Relaxed point defects in HfCo (Pm-3m)

Each is one defect in a periodic cell, named by the atoms that it adds and removes. Nearby atoms may have rearranged, and its site needn't be the most stable one. Unless it was free, the lattice is the bulk crystal's, which may come from another functional.

One interstitial O atom (Co27Hf27O, net moment 26.4 μB), relaxed in r2SCAN with the lattice free:
55
Lattice="9.5871 0 0 0 9.5 0 0 0 9.5" pbc="T T T"
Hf 0.002 0.001 0.002
Hf 0.002 3.151 0.002
O 0.003 1.576 1.577
Co 1.916 1.576 1.577
Co 4.796 1.576 1.577
Co 7.677 1.576 1.577
Co 1.607 4.745 1.577
Co 7.985 4.745 1.577
Co 4.796 4.763 1.577
Co 1.607 7.907 1.577
Co 4.796 7.889 1.577
Co 7.985 7.907 1.577
Hf 0.002 0.001 3.152
Hf 0.002 3.151 3.152
Hf 3.22 3.173 3.174
Hf 6.371 3.173 3.174
Hf 0.002 6.326 3.16
Hf 3.195 6.326 3.164
Hf 6.396 6.326 3.164
Hf 3.22 9.479 3.174
Hf 6.371 9.479 3.174
Co 1.607 1.576 4.746
Co 7.985 1.576 4.746
Co 1.588 4.739 4.74
Co 8.004 4.739 4.74
Co 1.588 7.913 4.74
Co 8.004 7.913 4.74
Co 4.796 1.576 4.764
Co 4.796 4.758 4.759
Co 4.796 7.894 4.759
Hf 0.002 3.159 6.327
Hf 3.195 3.163 6.327
Hf 6.396 3.163 6.327
Hf 0.002 6.326 6.327
Hf 3.191 6.326 6.327
Hf 6.4 6.326 6.327
Hf 0.002 9.493 6.327
Hf 3.195 9.489 6.327
Hf 6.396 9.489 6.327
Co 1.607 1.576 7.907
Co 4.796 1.576 7.89
Co 7.985 1.576 7.908
Co 1.588 4.739 7.914
Co 8.004 4.739 7.914
Co 4.796 4.758 7.895
Co 1.588 7.913 7.914
Co 4.796 7.894 7.895
Co 8.004 7.913 7.914
Hf 3.22 3.173 9.48
Hf 6.372 3.173 9.48
Hf 0.002 6.326 9.494
Hf 3.195 6.326 9.49
Hf 6.396 6.326 9.49
Hf 3.22 9.479 9.48
Hf 6.371 9.479 9.48
